Relaxed point defects in Li2Mo3S4 (P1)

Each is one defect in a periodic cell, named by the atoms that it adds and removes. Nearby atoms may have rearranged, and its site needn't be the most stable one. Unless it was free, the lattice is the bulk crystal's, which may come from another functional.

S in place of one Li atom (Li11Mo18S25, charge -1), loosely relaxed in r2SCAN:
54
Lattice="7.2171 -6.6339 -0.0946 7.194 0.7328 -6.7135 5.6677 5.9861 6.6247" pbc="T T T"
Li 7.183 0.727 -6.669
Li 10.368 -1.856 -6.456
S 8.405 -0.646 -5.032
Mo 9.534 1.58 -4.885
S 11.339 -2.924 -4.54
S 14.709 -4.035 -3.993
Mo 10.53 -0.6 -3.748
Mo 12.309 -4.941 -3.494
Mo 11.779 1.719 -3.496
Mo 8.32 0.477 -2.823
Mo 10.081 -3.841 -2.555
Mo 9.569 2.809 -2.543
S 12.601 -0.372 -2.431
S 5.898 -0.397 -2.283
Li 7.183 -2.473 -2.23
Li 13.904 -2.444 -2.161
S 16.089 -1.446 -1.831
S 9.369 -1.502 -1.72
Mo 10.563 0.647 -1.42
S 12.157 -3.934 -1.281
Mo 3.814 0.575 -1.345
S 11.686 2.829 -1.305
S 8.905 -4.953 -0.677
S 8.446 1.655 -0.654
S 15.082 1.747 -0.695
Li 13.349 0.023 -0.168
Li 10.929 -2.285 0.077
Li 6.567 0.397 0.204
S 13.557 -2.411 0.328
Li 8.804 3.837 0.293
S 4.441 -0.244 1.048
S 11.202 -0.066 1.035
S 17.892 -0.121 0.957
Li 12.508 3.396 0.955
Li 6.445 -3.237 1.1
S 7.939 -1.289 1.613
S 14.709 -1.144 1.634
Mo 15.77 0.989 1.692
Mo 9.066 0.916 1.775
S 10.745 -3.661 2.073
S 10.28 3.054 2.11
S 7.005 1.84 2.724
S 13.695 1.978 2.673
Li 5.718 3.835 2.849
Mo 10.053 -1.263 2.894
Mo 9.545 5.367 2.934
Mo 11.278 1.066 3.216
Mo 7.825 -0.205 3.822
Mo 14.477 -0.153 3.781
Mo 9.033 2.124 4.12
S 12.103 -1.039 4.278
S 8.245 4.474 4.873
Mo 10.041 -0.042 5.255
S 11.119 2.167 5.456

S in place of one Li atom (Li11Mo18S25, charge -3), loosely relaxed in r2SCAN:
54
Lattice="7.2171 -6.6339 -0.0946 7.194 0.7328 -6.7135 5.6677 5.9861 6.6247" pbc="T T T"
S 8.438 -0.63 -5.146
S 11.356 -2.959 -4.584
S 14.733 -4.102 -4.148
Mo 10.583 -0.58 -3.884
Mo 12.312 -4.984 -3.544
Li 13.77 -2.229 -3.131
Mo 8.366 0.488 -2.939
Mo 9.585 2.836 -2.689
Mo 10.117 -3.869 -2.609
S 12.648 -0.209 -2.629
S 5.916 -0.451 -2.391
Li 7.227 -2.471 -2.303
S 16.176 -1.405 -2.134
S 9.438 -1.472 -1.839
Mo 10.62 0.678 -1.552
Mo 3.8 0.521 -1.42
S 11.699 2.891 -1.412
S 12.122 -4.078 -1.3
S 13.845 -2.178 -0.83
S 8.507 1.698 -0.794
S 15.131 1.713 -0.839
S 8.902 -4.953 -0.732
Li 13.453 -0.032 -0.257
Li 6.627 0.306 -0.106
Li 7.114 -6.439 -0.035
Li 3.84 -2.57 0.047
Li 8.723 4.017 0.125
Li 9.431 -2.745 0.176
Li 12.934 -3.126 0.934
S 4.501 -0.226 0.939
S 17.835 -0.153 0.854
S 11.283 -0.041 0.857
Li 12.561 3.4 0.904
S 7.982 -1.248 1.414
S 14.581 -1.22 1.634
Mo 9.134 0.951 1.602
Mo 2.37 0.854 1.698
Mo 15.751 0.933 1.66
S 10.786 -3.609 1.908
S 10.304 3.086 1.952
S 7.029 1.933 2.53
S 13.723 1.985 2.6
Mo 10.14 -1.218 2.701
Mo 9.489 5.354 2.857
Mo 4.608 1.034 3.062
Mo 11.323 1.102 3.05
Mo 7.883 -0.185 3.633
Mo 14.501 -0.156 3.719
Mo 9.079 2.133 3.966
S 12.13 -1.02 4.155
Li 6.131 3.509 4.175
S 8.256 4.4 4.825
Mo 10.077 -0.041 5.083
S 11.163 2.15 5.311

S in place of one Li atom (Li11Mo18S25, charge -2, atomic moments summing to 0.8 μB), loosely relaxed in r2SCAN:
54
Lattice="7.2171 -6.6339 -0.0946 7.194 0.7328 -6.7135 5.6677 5.9861 6.6247" pbc="T T T"
Li 7.198 0.709 -6.69
Li 10.321 -1.874 -6.438
S 8.417 -0.643 -5.027
Mo 9.546 1.59 -4.877
S 11.346 -2.906 -4.531
S 14.723 -4.027 -3.992
Mo 10.547 -0.59 -3.74
Mo 12.326 -4.937 -3.491
Mo 11.788 1.733 -3.485
Mo 8.334 0.485 -2.814
Mo 10.1 -3.837 -2.54
Mo 9.579 2.82 -2.532
S 12.612 -0.349 -2.424
S 5.921 -0.4 -2.287
Li 7.195 -2.468 -2.22
Li 13.903 -2.449 -2.183
S 16.084 -1.44 -1.815
S 9.378 -1.492 -1.71
Mo 10.573 0.657 -1.41
S 12.15 -3.973 -1.308
Mo 3.83 0.571 -1.341
S 11.694 2.838 -1.293
S 8.918 -4.956 -0.657
S 15.089 1.739 -0.684
S 8.459 1.659 -0.648
Li 13.378 -0.087 -0.146
Li 10.949 -2.301 0.064
S 13.399 -2.539 0.154
Li 6.565 0.431 0.195
Li 8.648 3.843 0.342
S 11.203 -0.07 1.042
S 17.901 -0.112 0.955
Li 12.496 3.388 0.983
Li 6.427 -3.243 1.115
S 4.454 -0.236 1.059
S 7.927 -1.286 1.619
S 14.705 -1.138 1.631
Mo 15.781 0.983 1.73
Mo 9.065 0.917 1.78
S 10.746 -3.65 2.088
S 10.266 3.056 2.102
S 7.009 1.863 2.729
S 13.696 1.979 2.691
Li 5.739 3.904 2.691
Mo 10.045 -1.261 2.9
Mo 9.539 5.394 2.94
Mo 11.277 1.066 3.217
Mo 7.825 -0.196 3.83
Mo 14.512 -0.145 3.78
Mo 9.035 2.129 4.125
S 12.109 -1.042 4.264
S 8.261 4.469 4.875
Mo 10.044 -0.04 5.258
S 11.127 2.169 5.458

S in place of one Mo atom (Li12Mo17S25, charge -2), loosely relaxed in r2SCAN:
54
Lattice="7.2171 -6.6339 -0.0946 7.194 0.7328 -6.7135 5.6677 5.9861 6.6247" pbc="T T T"
Li 14.237 -5.321 -6.522
Li 9.968 -1.952 -6.435
S 8.447 -0.459 -5.127
S 11.255 -2.869 -4.644
S 14.554 -4.033 -4.304
Mo 10.553 -0.5 -3.781
Mo 12.274 -4.922 -3.622
Mo 11.891 1.778 -3.446
Mo 8.262 0.561 -2.879
S 9.756 2.349 -2.734
Mo 10.096 -3.79 -2.64
Li 14.081 -2.563 -2.444
S 5.879 -0.382 -2.419
S 12.596 -0.368 -2.372
Li 7.164 -2.457 -2.336
S 9.301 -1.426 -1.818
S 16.09 -1.387 -1.842
S 12.214 -3.793 -1.411
Mo 10.538 0.638 -1.359
Mo 3.859 0.661 -1.416
S 5.515 -3.79 -1.225
S 12.036 2.661 -0.983
S 8.985 -4.86 -0.714
S 15.164 1.757 -0.733
S 8.227 1.587 -0.527
Li 9.764 3.468 -0.367
Li 6.693 -0.089 -0.046
Li 13.194 0.619 -0.037
Li 9.852 -2.564 0.22
S 17.807 -0.182 0.88
Li 6.047 3.305 0.886
S 11.179 -0.162 1.013
Li 6.236 -3.086 1.116
S 4.556 -0.111 1.068
Li 12.436 3.717 1.133
S 14.535 -1.213 1.533
S 7.956 -1.365 1.633
Mo 15.715 0.953 1.65
Mo 9.044 0.877 1.769
Mo 2.442 0.996 1.76
S 11.108 -3.504 1.925
S 10.229 3.048 2.054
S 13.681 2.011 2.594
S 7.032 1.935 2.732
Mo 10.089 -1.281 2.913
Mo 9.448 5.397 2.865
Mo 11.286 1.073 3.153
Mo 14.489 -0.111 3.73
Mo 7.839 -0.184 3.835
Mo 9.073 2.162 4.089
S 12.121 -0.978 4.311
Li 5.94 3.539 4.251
S 8.275 4.53 4.887
Mo 10.048 -0.009 5.229

S in place of one Mo atom (Li12Mo17S25, charge -4, atomic moments summing to 1.7 μB), loosely relaxed in r2SCAN:
54
Lattice="7.2171 -6.6339 -0.0946 7.194 0.7328 -6.7135 5.6677 5.9861 6.6247" pbc="T T T"
Li 14.243 -5.493 -6.534
Li 10.059 -1.839 -6.399
S 8.37 -0.625 -5.077
Mo 9.492 1.607 -4.857
S 11.231 -2.898 -4.618
S 14.48 -4.187 -4.272
Mo 10.492 -0.542 -3.734
Mo 12.216 -4.967 -3.634
Mo 11.794 1.829 -3.558
S 9.97 3.462 -3.408
Mo 8.236 0.448 -2.836
Mo 10.083 -3.782 -2.614
S 5.814 -0.408 -2.36
S 12.537 -0.301 -2.406
Li 7.169 -2.409 -2.267
Li 14.571 -3.2 -2.211
S 9.333 -1.48 -1.699
S 15.83 -1.237 -1.632
S 12.248 -3.83 -1.521
Mo 3.816 0.666 -1.4
Mo 10.471 0.69 -1.447
S 5.481 -3.759 -1.142
S 11.955 2.648 -1.072
Li 9.858 3.533 -0.877
S 15.07 1.852 -0.659
S 8.973 -4.837 -0.636
S 8.309 1.711 -0.623
Li 13.106 0.49 -0.086
Li 6.553 0.225 0.054
Li 10.086 -2.733 0.472
Li 7.037 3.266 0.804
S 17.736 -0.223 0.892
S 4.416 -0.202 1.065
S 11.081 -0.168 1.103
Li 12.425 3.54 1.091
Li 6.26 -3.092 1.258
S 4.831 3.006 1.454
S 14.441 -1.15 1.586
S 7.855 -1.278 1.689
Mo 15.648 0.962 1.683
Mo 8.999 0.932 1.82
S 10.19 3.063 2.074
S 13.625 2.014 2.67
S 7.05 1.965 2.846
Mo 9.373 5.392 2.897
Mo 9.928 -1.248 3.063
Mo 11.218 1.079 3.234
Li 5.435 3.671 3.609
Mo 14.432 -0.088 3.788
Mo 7.746 -0.086 3.9
Mo 9.035 2.211 4.159
S 12.033 -0.95 4.423
S 8.209 4.558 4.917
Mo 9.959 0.053 5.329

S in place of one Mo atom (Li12Mo17S25, charge -6), relaxed in r2SCAN:
54
Lattice="7.2171 -6.6339 -0.0946 7.194 0.7328 -6.7135 5.6677 5.9861 6.6247" pbc="T T T"
Li 14.393 -5.75 -6.701
Li 10.273 -1.903 -6.43
S 8.469 -0.659 -5.261
Mo 9.604 1.585 -4.896
S 11.348 -3.014 -4.674
S 14.71 -4.11 -4.026
Mo 10.611 -0.645 -3.888
Mo 12.306 -4.999 -3.544
Mo 11.741 1.69 -3.452
Mo 8.362 0.313 -2.948
Mo 10.042 -3.91 -2.688
S 12.706 -0.431 -2.521
Mo 9.476 2.583 -2.408
Li 7.255 -2.548 -2.301
S 5.937 -0.423 -2.276
Li 13.916 -2.477 -2.239
S 9.447 -1.695 -1.963
S 16.15 -1.439 -1.942
S 12.025 -3.82 -1.366
Mo 3.832 0.594 -1.37
S 11.761 2.973 -1.251
S 5.516 -3.84 -1.155
S 9.429 0.809 -0.882
S 15.086 1.678 -0.759
S 8.918 -4.928 -0.704
Li 12.55 0.837 -0.623
S 7.682 3.01 -0.431
Li 7.024 0.745 -0.289
Li 10.137 -2.425 0.133
Li 9.496 4.214 0.225
S 17.897 -0.238 0.921
S 4.567 -0.134 1.016
Li 5.924 3.434 0.97
Li 12.515 3.509 0.969
S 11.398 -0.228 1.144
Li 6.405 -3.21 1.174
S 8.072 -1.366 1.528
S 14.616 -1.329 1.626
Mo 15.752 0.828 1.649
Mo 9.225 0.825 1.72
S 10.893 -3.634 2.036
S 10.381 2.993 2.096
S 13.69 1.903 2.532
S 7.077 1.816 2.667
Mo 10.163 -1.314 2.925
Mo 9.524 5.311 2.945
Mo 11.369 0.997 3.23
Mo 7.884 -0.269 3.745
Mo 14.502 -0.217 3.742
Mo 9.104 2.083 4.081
Li 6.124 3.48 4.185
S 12.158 -1.068 4.346
S 8.299 4.432 4.893
Mo 10.06 -0.068 5.246

S in place of one Mo atom (Li12Mo17S25, charge -8), loosely relaxed in r2SCAN:
54
Lattice="7.2171 -6.6339 -0.0946 7.194 0.7328 -6.7135 5.6677 5.9861 6.6247" pbc="T T T"
Li 14.42 -5.632 -6.384
Li 10.164 -1.687 -6.355
S 8.338 -0.763 -5.06
S 11.2 -2.951 -4.622
S 14.385 -4.265 -4.377
Mo 10.48 -0.642 -3.691
Mo 12.191 -4.948 -3.616
S 16.735 -2.864 -3.453
Mo 11.965 1.541 -3.49
Mo 8.287 0.556 -2.913
Mo 10.029 -3.793 -2.599
Li 7.137 -2.263 -2.647
Li 14.591 -3.135 -2.395
S 5.854 -0.342 -2.363
S 12.511 -0.53 -2.251
S 9.181 -1.538 -1.71
S 12.225 -3.795 -1.465
S 15.776 -1.036 -1.495
Mo 10.456 0.575 -1.378
Mo 3.824 0.663 -1.355
S 5.585 -3.667 -1.175
S 11.891 2.591 -1.141
Li 9.787 3.54 -1.064
S 8.293 1.789 -0.675
S 8.988 -4.893 -0.619
S 15.07 1.995 -0.628
Li 6.715 0.07 -0.09
Li 13.177 0.391 -0.096
Li 10.389 -2.51 0.273
Li 6.712 3.163 0.656
S 17.733 -0.198 0.925
Li 12.605 3.368 0.983
S 4.606 -0.493 1.072
S 11.091 -0.216 1.108
Li 6.259 -3.057 1.275
S 14.445 -1.244 1.605
S 4.611 2.751 1.603
S 7.82 -1.147 1.745
Mo 15.63 0.924 1.686
Mo 9.05 1.024 1.823
Mo 2.806 1.076 1.945
S 10.323 3.106 2.063
S 13.62 1.933 2.658
S 7.153 2.165 2.834
Mo 9.394 5.366 2.918
Mo 9.844 -1.16 3.135
Mo 11.272 1.097 3.25
Mo 14.425 -0.13 3.804
Li 4.706 3.498 3.79
Mo 7.733 0.083 3.922
Mo 9.121 2.331 4.144
S 12.015 -0.959 4.479
S 8.234 4.577 4.96
Mo 9.977 0.18 5.371

S in place of one Mo atom (Li12Mo17S25, charge -1, atomic moments summing to 0.9 μB), loosely relaxed in r2SCAN:
54
Lattice="7.2171 -6.6339 -0.0946 7.194 0.7328 -6.7135 5.6677 5.9861 6.6247" pbc="T T T"
Li 14.232 -5.329 -6.546
Li 9.985 -1.969 -6.446
S 8.469 -0.461 -5.125
S 11.257 -2.871 -4.643
S 14.555 -4.036 -4.319
Mo 10.561 -0.513 -3.787
Mo 12.276 -4.919 -3.626
Mo 11.888 1.764 -3.445
Mo 8.288 0.565 -2.894
S 9.757 2.384 -2.723
Mo 10.1 -3.79 -2.637
Li 14.082 -2.556 -2.46
S 5.896 -0.378 -2.428
S 12.578 -0.366 -2.376
Li 7.156 -2.471 -2.325
S 9.31 -1.419 -1.835
S 16.083 -1.385 -1.843
S 12.221 -3.789 -1.416
Mo 10.536 0.644 -1.38
Mo 3.87 0.664 -1.42
S 12.03 2.654 -0.968
S 8.996 -4.867 -0.706
S 15.158 1.752 -0.731
S 8.216 1.592 -0.528
Li 9.744 3.498 -0.329
Li 6.689 -0.096 -0.047
Li 13.2 0.602 -0.019
Li 9.837 -2.559 0.218
S 17.807 -0.181 0.877
Li 6.053 3.328 0.878
S 11.165 -0.157 1.007
Li 6.234 -3.089 1.096
S 4.554 -0.114 1.085
Li 12.429 3.705 1.158
S 14.538 -1.212 1.539
S 7.944 -1.363 1.632
Mo 15.714 0.952 1.653
Mo 9.034 0.88 1.77
Mo 2.456 0.984 1.764
S 11.113 -3.497 1.918
S 10.221 3.046 2.063
S 13.682 2.007 2.603
S 7.021 1.932 2.735
Mo 10.081 -1.281 2.91
Mo 9.455 5.397 2.862
Mo 11.28 1.074 3.152
Mo 14.494 -0.115 3.735
Mo 7.836 -0.184 3.836
Mo 9.065 2.161 4.093
S 12.117 -0.978 4.304
Li 5.953 3.547 4.27
S 8.288 4.533 4.892
Mo 10.043 -0.01 5.227
S 11.174 2.192 5.399

S in place of one Mo atom (Li12Mo17S25, charge -3, atomic moments summing to 0.9 μB), loosely relaxed in r2SCAN:
54
Lattice="7.2171 -6.6339 -0.0946 7.194 0.7328 -6.7135 5.6677 5.9861 6.6247" pbc="T T T"
Li 14.257 -5.427 -6.526
Li 10.141 -1.818 -6.429
S 8.468 -0.494 -5.13
S 11.227 -2.9 -4.633
S 14.552 -4.137 -4.315
Mo 12.253 -4.938 -3.663
Mo 10.531 -0.526 -3.722
Mo 11.837 1.78 -3.436
S 9.977 3.41 -3.175
Mo 8.307 0.54 -2.883
Mo 10.095 -3.786 -2.628
S 5.876 -0.371 -2.412
Li 7.142 -2.429 -2.314
S 12.544 -0.348 -2.328
Li 14.582 -3.164 -2.237
S 9.296 -1.475 -1.768
S 15.845 -1.222 -1.621
S 12.28 -3.79 -1.541
Mo 3.875 0.684 -1.422
Mo 10.471 0.658 -1.393
S 5.483 -3.742 -1.158
S 11.953 2.596 -0.975
S 8.986 -4.849 -0.676
S 15.072 1.868 -0.662
S 8.268 1.691 -0.595
Li 9.819 3.511 -0.64
Li 6.669 0.021 -0.034
Li 13.116 0.518 -0.003
Li 9.928 -2.532 0.4
Li 6.658 3.145 0.674
S 17.76 -0.203 0.879
S 4.537 -0.262 1.112
S 11.063 -0.204 1.108
Li 12.466 3.612 1.117
Li 6.247 -3.088 1.246
S 4.414 2.737 1.427
S 14.466 -1.219 1.587
S 7.859 -1.3 1.716
Mo 15.661 0.949 1.669
Mo 8.985 0.928 1.826
Mo 2.487 0.971 1.813
S 10.205 3.058 2.072
S 13.638 2 2.645
S 7.025 2.03 2.839
Mo 9.414 5.398 2.886
Mo 9.923 -1.254 3.087
Mo 11.214 1.078 3.226
Li 5.237 3.668 3.506
Mo 14.466 -0.104 3.78
Mo 7.735 -0.077 3.914
Mo 9.032 2.23 4.146
S 12.043 -0.939 4.416
S 8.268 4.579 4.914
Mo 9.96 0.072 5.326

S in place of one Mo atom (Li12Mo17S25, charge -5, atomic moments summing to 0.8 μB), loosely relaxed in r2SCAN:
54
Lattice="7.2171 -6.6339 -0.0946 7.194 0.7328 -6.7135 5.6677 5.9861 6.6247" pbc="T T T"
Li 14.384 -5.75 -6.714
Li 10.25 -1.955 -6.442
S 8.466 -0.653 -5.269
Mo 9.608 1.592 -4.895
S 11.344 -3.022 -4.668
S 14.727 -4.112 -3.999
Mo 10.601 -0.644 -3.905
Mo 12.3 -4.994 -3.53
Mo 11.745 1.704 -3.454
Mo 8.39 0.296 -2.954
Mo 10.045 -3.915 -2.675
S 12.691 -0.43 -2.543
Mo 9.53 2.656 -2.418
Li 7.254 -2.559 -2.281
S 5.944 -0.424 -2.285
Li 13.899 -2.474 -2.21
S 9.462 -1.688 -1.957
S 16.144 -1.457 -1.965
S 12.025 -3.823 -1.351
Mo 3.834 0.591 -1.362
S 11.781 2.978 -1.254
S 9.37 0.868 -0.904
S 15.081 1.656 -0.768
S 8.917 -4.935 -0.697
Li 12.55 0.828 -0.632
S 7.684 3.033 -0.4
Li 6.966 0.772 -0.259
Li 10.149 -2.396 0.134
Li 9.523 4.217 0.22
S 17.897 -0.231 0.927
S 4.57 -0.132 1.019
Li 5.914 3.437 0.992
Li 12.529 3.486 0.985
S 11.398 -0.219 1.126
Li 6.411 -3.211 1.179
S 8.08 -1.363 1.503
S 14.618 -1.331 1.639
Mo 9.228 0.827 1.711
Mo 15.75 0.826 1.657
S 10.889 -3.634 2.03
S 10.375 2.99 2.1
S 13.692 1.895 2.551
S 7.076 1.806 2.658
Mo 10.163 -1.315 2.906
Mo 9.526 5.312 2.946
Mo 11.366 0.993 3.223
Mo 7.884 -0.276 3.724
Mo 14.51 -0.221 3.75
Mo 9.1 2.065 4.076
Li 6.134 3.486 4.183
S 12.154 -1.072 4.333
S 8.312 4.423 4.896
Mo 10.06 -0.087 5.236
S 11.173 2.126 5.468

S in place of one Mo atom (Li12Mo17S25, charge -7, atomic moments summing to 0.9 μB), loosely relaxed in r2SCAN:
54
Lattice="7.2171 -6.6339 -0.0946 7.194 0.7328 -6.7135 5.6677 5.9861 6.6247" pbc="T T T"
Li 14.418 -5.616 -6.402
Li 10.183 -1.692 -6.366
S 8.365 -0.73 -5.076
S 11.215 -2.942 -4.621
S 14.413 -4.28 -4.363
Mo 10.502 -0.62 -3.713
Mo 12.209 -4.953 -3.619
Mo 12.006 1.564 -3.497
S 16.735 -2.873 -3.418
Mo 8.28 0.522 -2.913
Mo 10.051 -3.801 -2.602
Li 7.15 -2.287 -2.614
Li 14.585 -3.134 -2.373
S 5.851 -0.368 -2.374
S 12.532 -0.516 -2.264
S 9.213 -1.528 -1.712
S 12.241 -3.809 -1.467
S 15.781 -1.041 -1.491
Mo 10.467 0.613 -1.438
Mo 3.833 0.652 -1.37
S 5.573 -3.671 -1.174
S 11.899 2.605 -1.15
Li 9.783 3.546 -1.01
S 8.292 1.768 -0.663
S 9.003 -4.886 -0.626
S 15.068 1.991 -0.628
Li 6.712 0.046 -0.088
Li 13.172 0.389 -0.093
Li 10.33 -2.533 0.291
Li 6.695 3.15 0.662
S 17.74 -0.191 0.915
Li 12.597 3.395 0.985
S 4.597 -0.452 1.052
S 11.064 -0.213 1.118
Li 6.278 -3.077 1.269
S 14.446 -1.233 1.604
S 4.584 2.757 1.618
Mo 15.641 0.934 1.691
S 7.811 -1.163 1.752
Mo 9.031 1.012 1.828
Mo 2.766 1.079 1.956
S 10.301 3.101 2.056
S 13.624 1.946 2.658
S 7.134 2.154 2.836
Mo 9.393 5.383 2.915
Mo 9.839 -1.169 3.139
Mo 11.253 1.094 3.245
Mo 14.427 -0.122 3.8
Li 4.68 3.503 3.803
Mo 7.73 0.064 3.928
Mo 9.108 2.318 4.144
S 12.018 -0.946 4.471
S 8.236 4.578 4.943
Mo 9.974 0.176 5.369

One Li vacancy (Li31Mo48S64, charge -1), relaxed in r2SCAN:
143
Lattice="1.0022 1.409 -13.3048 1.5493 -12.62 -6.7192 -12.8848 0.6478 -6.5301" pbc="T T T"
S -9.994 -8.644 -23.837
Mo -5.705 -9.53 -23.353
Mo -9.187 -10.752 -22.741
Mo -7.93 -8.44 -22.444
Li -10.877 -7.088 -22.157
S -8.696 -6.078 -21.633
Mo -6.968 -10.614 -21.298
S -5.837 -8.415 -21.127
S -2.42 -9.537 -20.595
S -9.114 -9.553 -20.544
S -9.649 -2.893 -20.509
Li -4.166 -11.103 -19.94
Li -1.712 -7.25 -19.665
Li -8.399 -7.274 -19.604
Li -8.921 -0.611 -19.569
Li -5.016 -7.799 -18.84
S -6.827 -4.758 -18.834
S -10.1 -5.912 -18.27
S -3.407 -5.891 -18.321
Mo -1.738 -10.331 -18.182
S -10.62 0.75 -18.241
Mo -8.435 -10.356 -18.139
Mo -8.953 -3.694 -18.095
S -7.213 -8.226 -17.767
S -0.519 -8.204 -17.812
S -7.734 -1.569 -17.724
S -10.503 -9.347 -17.189
S -3.803 -9.323 -17.231
S -4.328 -2.662 -17.208
S -11.017 -2.688 -17.147
Mo -7.98 -5.873 -16.955
Mo -1.291 -5.854 -17.004
Mo -8.503 0.792 -16.924
Mo -6.221 -10.233 -16.701
Mo 0.481 -10.207 -16.749
Mo -6.736 -3.573 -16.66
Mo -0.046 -3.552 -16.713
Mo -9.694 -11.461 -16.092
Mo -3.002 -11.437 -16.138
Mo -10.214 -4.797 -16.051
Mo -3.523 -4.777 -16.104
Mo -8.444 -9.153 -15.791
Mo -1.744 -9.125 -15.829
Mo -2.27 -2.465 -15.799
Mo -8.96 -2.486 -15.746
S -5.935 -5.669 -15.577
S 0.759 -5.65 -15.632
Li -11.381 -7.791 -15.502
Li -4.676 -7.77 -15.533
Li -11.905 -1.124 -15.471
Li -5.205 -1.099 -15.533
S -6.458 0.982 -15.541
S -9.201 -6.784 -14.985
S -2.508 -6.761 -15.022
S -3.021 -0.105 -14.994
S -9.723 -0.12 -14.948
Mo -7.473 -11.328 -14.653
Mo -0.777 -11.302 -14.694
Mo -1.306 -4.639 -14.657
Mo -7.995 -4.661 -14.606
S -6.368 -9.124 -14.472
S 0.341 -9.108 -14.51
S -0.185 -2.445 -14.476
S -6.876 -2.471 -14.419
S -2.921 -10.258 -13.959
S -9.618 -10.253 -13.892
S -10.142 -3.598 -13.855
S -3.454 -3.58 -13.907
Li 2.024 -11.769 -13.347
Li 1.495 -5.112 -13.311
Li -5.195 -5.164 -13.245
Li -8.753 -7.952 -12.955
Li -2.362 -8.014 -12.972
Li -2.728 -1.298 -12.963
Li -5.099 -10.548 -12.902
Li -9.425 -1.313 -12.916
Li 1.146 -8.458 -12.229
S -7.332 -5.454 -12.176
S -0.636 -5.425 -12.233
Li 0.648 -1.801 -12.199
S -7.853 1.2 -12.161
S -1.159 1.228 -12.204
Li -6.049 -1.831 -12.13
S -10.578 -6.625 -11.625
S -3.911 -6.553 -11.646
S -11.13 0.044 -11.59
S -4.428 0.07 -11.643
Mo -8.921 -11.059 -11.479
Mo -2.239 -11.058 -11.539
Mo -2.761 -4.362 -11.486
Mo -9.451 -4.399 -11.443
S -1.042 -8.909 -11.173
S -7.682 -8.943 -11.083
S -8.243 -2.268 -11.074
S -1.533 -2.234 -11.12
S -4.302 -10.067 -10.589
S -11.527 -3.4 -10.499
S -4.826 -3.342 -10.535
Mo -1.795 -6.54 -10.361
Mo -8.468 -6.577 -10.299
Mo -9.004 0.087 -10.28
Mo -2.311 0.113 -10.323
Mo -0.024 -10.912 -10.102
Mo -0.542 -4.244 -10.056
Mo -7.24 -4.262 -10.003
Mo -3.493 -12.15 -9.491
Mo -10.714 -5.507 -9.404
Mo -4.023 -5.459 -9.45
Mo -2.253 -9.835 -9.192
Li -5.253 -8.411 -9.141
Mo -9.472 -3.189 -9.097
Mo -2.763 -3.154 -9.138
S 0.258 -6.35 -8.982
S -6.438 -6.339 -8.908
S -6.976 0.304 -8.888
S -0.262 0.318 -8.946
Li -12.412 -1.83 -8.825
Li -5.728 -1.757 -8.825
S -3.032 -7.465 -8.395
S -10.23 -0.829 -8.302
S -3.527 -0.797 -8.35
Mo -1.277 -12.002 -8.044
Mo -8.503 -5.357 -7.953
Mo -1.805 -5.341 -8.007
S -0.174 -9.801 -7.863
S -7.396 -3.166 -7.758
S -0.678 -3.151 -7.813
S -3.944 -4.268 -7.246
Li 1.525 -12.469 -6.692
Li 0.999 -5.823 -6.659
Li -5.689 -5.844 -6.593
Li -3.226 -1.988 -6.311
Li 0.678 -9.171 -5.586
S -1.137 -6.155 -5.582
S -1.654 0.511 -5.552
Li -6.553 -2.453 -5.489
Li 0.143 -2.509 -5.542
S -8.347 0.485 -5.515
S -4.907 -0.631 -4.983
Mo -3.263 -5.082 -4.842
S -2.042 -2.958 -4.473
Mo -2.809 -0.603 -3.667
S -0.759 -0.382 -2.289
